Relaxed structures: I4/m Ga2Te5(101) on R-3m RbPrSe2(10-14)

3 cells of Ga2Te5(101) on 3 of RbPrSe2(10-14), with [10-1] along [3-2-1-1]; the film is strained by +0.2% and −2.9% in the plane and +1.1% along its normal. The learned potential PET-MAD placed the film on the substrate, for up to three pairs of terminations. DFT then relaxed up to 6 Å on each side of the interface, with the rest of the substrate held and the rest of the film rigid, and the same atoms of each slab alone.

The interface (30 Ga, 18 Pr, 18 Rb, 36 Se and 75 Te atoms), relaxed in r2SCAN+rVV10:
177
Lattice="4.3778 9.3979 0 -8.7556 9.3979 0 0 0 57.6" pbc="T T F"
Se 0.003 1.775 6.801
Se -4.375 11.173 6.801
Se 0.003 11.173 6.801
Rb -6.561 8.479 6.865
Rb -2.183 8.479 6.865
Rb 2.195 8.479 6.865
Pr -2.189 3.685 7.183
Se -4.378 5.785 7.192
Se 0 5.785 7.192
Pr -6.567 13.083 7.183
Pr -2.189 13.083 7.183
Se -4.378 15.183 7.192
Se -2.189 3.831 10.094
Se -6.567 13.229 10.094
Se -2.189 13.229 10.094
Rb 0.001 1.173 10.195
Pr -4.379 5.929 10.186
Pr -0.002 5.929 10.186
Rb -4.377 10.571 10.195
Rb 0.001 10.571 10.195
Pr -4.379 15.327 10.186
Se -6.571 7.962 10.381
Se -2.193 7.962 10.381
Se 2.185 7.962 10.381
Se -4.378 5.931 13.24
Se 0 5.931 13.24
Se -4.378 15.329 13.24
Rb -2.189 3.28 13.432
Pr -6.567 7.979 13.432
Pr -2.189 7.979 13.432
Pr 2.189 7.979 13.432
Rb -6.567 12.678 13.432
Rb -2.189 12.678 13.432
Se 0 0.629 13.625
Se -4.378 10.027 13.625
Se 0 10.027 13.625
Se -6.567 7.97 16.436
Se -2.189 7.97 16.436
Se 2.189 7.97 16.436
Pr 0 0.62 16.628
Rb -4.378 5.319 16.628
Rb 0 5.319 16.628
Pr -4.378 10.018 16.628
Pr 0 10.018 16.628
Rb -4.378 14.717 16.628
Se -2.189 2.668 16.821
Se -6.567 12.066 16.821
Se -2.189 12.066 16.821
Se 0.004 0.641 19.62
Se -4.404 10.031 19.63
Se 0.022 10.028 19.662
Pr -2.184 2.683 19.834
Rb -6.542 7.384 19.841
Rb -2.204 7.405 19.8
Pr -2.188 12.039 19.785
Rb 2.19 7.431 19.916
Pr -6.566 12.081 19.862
Se 0.025 4.777 20.039
Se -0.009 14.097 19.97
Se -4.391 14.158 20.041
Se -2.271 11.993 22.676
Se -2.152 2.738 22.832
Se -6.593 12.191 22.848
Rb 0.003 0.153 22.943
Pr -4.381 4.757 22.906
Pr -4.272 14.081 22.949
Pr -0.079 4.787 23.001
Se -2.236 6.753 23.04
Rb -4.419 9.395 23.242
Se -2.177 16.051 23.156
Rb -0.069 9.524 23.396
Se 2.448 6.877 23.652
Te -7.021 9.171 25.846
Te -1.195 12.51 25.752
Ga 2.114 7.352 26.038
Te -0.223 6.136 26.073
Te 2.05 10.038 26.584
Te -5.248 13.148 26.667
Te -3.787 6.957 26.793
Ga -4.083 4.418 27.281
Ga -5.683 10.671 27.335
Te -0.729 10.119 27.518
Te -2.303 16.402 27.641
Te 0.536 3.929 27.658
Te -5.246 16.281 28.348
Te -3.624 10.129 28.81
Te -2.128 3.854 28.92
Ga 3.246 9.438 28.913
Ga -2.425 6.501 29.024
Ga -3.919 12.733 28.966
Te -0.185 7.772 29.44
Te -7.611 10.696 29.425
Te -1.642 13.91 29.479
Te -3.768 7.098 31.211
Te 2.069 10.23 31.211
Te -5.228 13.363 31.211
Ga -0.036 2.104 31.651
Ga -1.496 8.369 31.651
Ga -2.955 14.635 31.651
Te -0.346 4.69 32.005
Te -1.806 10.956 32.005
Te -3.265 17.221 32.005
Te -3.222 4.69 32.97
Te 2.616 7.822 32.97
Te -4.681 10.955 32.97
Te -0.274 7.821 33.934
Te -7.57 10.954 33.934
Te -1.733 14.087 33.934
Ga 0.87 4.138 34.294
Ga -6.426 7.271 34.294
Ga -0.589 10.403 34.294
Te -4.154 8.553 34.727
Te 1.683 11.686 34.727
Te -5.613 14.818 34.727
Te -0.458 4.806 36.481
Te -1.917 11.071 36.481
Te -3.377 17.337 36.481
Ga 1.815 6.078 36.921
Ga -5.482 9.211 36.921
Ga 0.355 12.343 36.921
Te -4.332 5.531 37.275
Te 1.505 8.664 37.275
Te -5.792 11.797 37.275
Te 0.089 2.398 38.24
Te -1.37 8.663 38.24
Te -2.83 14.929 38.24
Te -4.26 8.662 39.204
Te 1.577 11.795 39.204
Te -5.719 14.928 39.204
Ga -3.116 4.979 39.564
Ga 2.721 8.112 39.564
Ga -4.575 11.244 39.564
Te -0.843 6.262 39.996
Te -8.14 9.395 39.996
Te -2.303 12.527 39.996
Te -4.444 5.647 41.751
Te 1.393 8.78 41.751
Te -5.903 11.913 41.751
Ga -2.171 6.919 42.19
Ga 3.666 10.052 42.19
Ga -3.631 13.184 42.19
Te -1.022 3.24 42.545
Te -2.481 9.505 42.545
Te -3.941 15.771 42.545
Te 1.94 6.372 43.509
Te -5.356 9.505 43.509
Te 0.481 12.637 43.509
Te -0.95 6.371 44.474
Te -8.246 9.504 44.474
Te -2.409 12.636 44.474
Ga 0.195 2.688 44.834
Ga -1.264 8.953 44.834
Ga -2.724 15.218 44.834
Te -4.829 7.103 45.266
Te 1.008 10.236 45.266
Te -6.289 13.368 45.266
Te -1.041 3.377 47.065
Te -2.5 9.642 47.065
Te -3.959 15.907 47.065
Ga 1.203 4.637 47.512
Ga -6.093 7.77 47.512
Ga -0.256 10.902 47.512
Te 0.933 7.25 47.74
Te -6.364 10.382 47.74
Te -0.527 13.515 47.74
Te -0.405 0.849 48.965
Te -1.864 7.114 48.965
Te -3.324 13.379 48.965
Ga -2.939 3.547 49.37
Ga 2.898 6.68 49.37
Ga -4.399 9.813 49.37
Te -4.786 7.275 49.782
Te 1.051 10.408 49.782
Te -6.246 13.54 49.782
Te -1.428 4.976 50.783
Te -2.888 11.241 50.783
Te -4.347 17.506 50.783

The strained slab of I4/m Ga2Te5(101) alone (30 Ga and 75 Te atoms), relaxed in r2SCAN+rVV10:
105
Lattice="4.3778 9.3979 0 -8.7556 9.3979 0 0 0 38.4" pbc="T T F"
Te 0.139 6.13 6.653
Te -7.156 9.262 6.653
Te -1.323 12.394 6.654
Te -3.818 6.961 7.667
Te 2.019 10.095 7.665
Te -5.278 13.226 7.668
Ga 1.644 7.555 8.077
Ga -5.651 10.687 8.078
Ga 0.182 13.818 8.077
Te 0.568 3.995 8.479
Te -0.889 10.258 8.48
Te -2.349 16.525 8.481
Te -2.229 3.859 9.704
Te -3.686 10.125 9.705
Te -5.148 16.393 9.704
Ga -2.498 6.47 9.93
Ga 3.339 9.606 9.93
Ga -3.957 12.736 9.932
Te -0.258 7.732 10.373
Te -7.555 10.867 10.372
Te -1.718 13.998 10.373
Te -3.765 7.131 12.175
Te 2.072 10.264 12.175
Te -5.224 13.396 12.175
Ga -0.033 2.138 12.615
Ga -1.492 8.403 12.615
Ga -2.952 14.668 12.615
Te -0.343 4.724 12.97
Te -1.802 10.989 12.97
Te -3.262 17.254 12.97
Te -3.218 4.723 13.934
Te 2.619 7.856 13.934
Te -4.678 10.988 13.934
Te -0.271 7.855 14.899
Te -7.567 10.987 14.899
Te -1.73 14.12 14.899
Ga 0.874 4.171 15.258
Ga -6.423 7.304 15.258
Ga -0.586 10.437 15.258
Te -4.151 8.587 15.691
Te 1.686 11.719 15.691
Te -5.61 14.852 15.691
Te -0.455 4.84 17.445
Te -1.914 11.105 17.445
Te -3.373 17.37 17.445
Ga 1.818 6.111 17.885
Ga -5.478 9.244 17.885
Ga 0.359 12.377 17.885
Te -4.329 5.565 18.239
Te 1.508 8.697 18.239
Te -5.788 11.83 18.239
Te 0.092 2.432 19.204
Te -1.367 8.697 19.204
Te -2.826 14.962 19.204
Te -4.257 8.696 20.168
Te 1.58 11.829 20.168
Te -5.716 14.961 20.168
Ga -3.112 5.013 20.528
Ga 2.725 8.145 20.528
Ga -4.572 11.278 20.528
Te -0.84 6.295 20.96
Te -8.137 9.428 20.96
Te -2.299 12.56 20.96
Te -4.441 5.681 22.715
Te 1.396 8.813 22.715
Te -5.9 11.946 22.715
Ga -2.168 6.953 23.154
Ga 3.669 10.085 23.154
Ga -3.627 13.218 23.154
Te -1.019 3.273 23.509
Te -2.478 9.539 23.509
Te -3.937 15.804 23.509
Te 1.943 6.405 24.473
Te -5.353 9.538 24.473
Te 0.484 12.671 24.473
Te -0.946 6.404 25.438
Te -8.243 9.537 25.438
Te -2.405 12.67 25.438
Ga 0.198 2.721 25.798
Ga -1.261 8.986 25.798
Ga -2.72 15.252 25.798
Te -4.826 7.136 26.23
Te 1.011 10.269 26.23
Te -6.285 13.402 26.23
Te -1.038 3.41 28.029
Te -2.497 9.675 28.029
Te -3.956 15.941 28.029
Ga 1.206 4.671 28.476
Ga -6.09 7.803 28.476
Ga -0.253 10.936 28.476
Te 0.936 7.283 28.704
Te -6.36 10.416 28.704
Te -0.523 13.548 28.704
Te -0.402 0.882 29.929
Te -1.861 7.147 29.929
Te -3.321 13.412 29.929
Ga -2.936 3.581 30.334
Ga 2.901 6.713 30.334
Ga -4.395 9.846 30.334
Te -4.783 7.308 30.746
Te 1.054 10.441 30.746
Te -6.242 13.574 30.746
Te -1.425 5.009 31.747
Te -2.884 11.274 31.747
Te -4.344 17.54 31.747
